Relaxed point defects in Y2Co17 (P63/mmc)

Each is one defect in a periodic cell, named by the atoms that it adds and removes. Nearby atoms may have rearranged, and its site needn't be the most stable one. Unless it was free, the lattice is the bulk crystal's, which may come from another functional.

One interstitial H atom (Co34HY4, net moment 56.6 μB), relaxed in r2SCAN with the lattice free:
39
Lattice="0 0 -8.0564 -4.1507 -7.1512 0 -4.1507 7.1512 0" pbc="T T T"
Co -2.103 -3.558 -8.055
Co -2.085 3.593 -8.055
Co -4.17 -4.767 -7.927
Co -6.237 -1.169 -7.927
Co -2.102 -1.169 -7.927
Co -4.17 2.406 -7.191
Y -4.17 -2.417 -6.049
Y -0.019 0.019 -6.049
Co -5.395 0.309 -6.049
Co -2.944 0.309 -6.049
Co -6.509 2.372 -6.049
Co -1.83 2.372 -6.049
Co -5.358 4.509 -6.049
Co -2.982 4.509 -6.049
Co -4.17 2.406 -4.907
Co -4.17 -4.767 -4.171
Co -6.237 -1.169 -4.171
Co -2.102 -1.169 -4.171
Co -2.103 -3.558 -4.043
Co -4.17 0.026 -4.033
Co -2.085 3.593 -4.043
Co -6.249 1.212 -3.914
Co -2.09 1.212 -3.914
Co -4.17 4.809 -3.882
Co -4.17 -2.354 -3.158
Co -5.359 -4.462 -2.021
Co -2.98 -4.462 -2.021
Co -6.499 -2.332 -2.021
Co -1.84 -2.332 -2.021
Co -5.398 -0.256 -2.021
Co -2.941 -0.256 -2.021
Y -0.019 0.028 -2.021
Y -4.17 2.445 -2.021
H -4.17 4.819 -2.021
Co -4.17 -2.354 -0.884
Co -4.17 4.809 -0.16
Co -6.249 1.212 -0.128
Co -2.09 1.212 -0.128
Co -4.17 0.026 -0.009
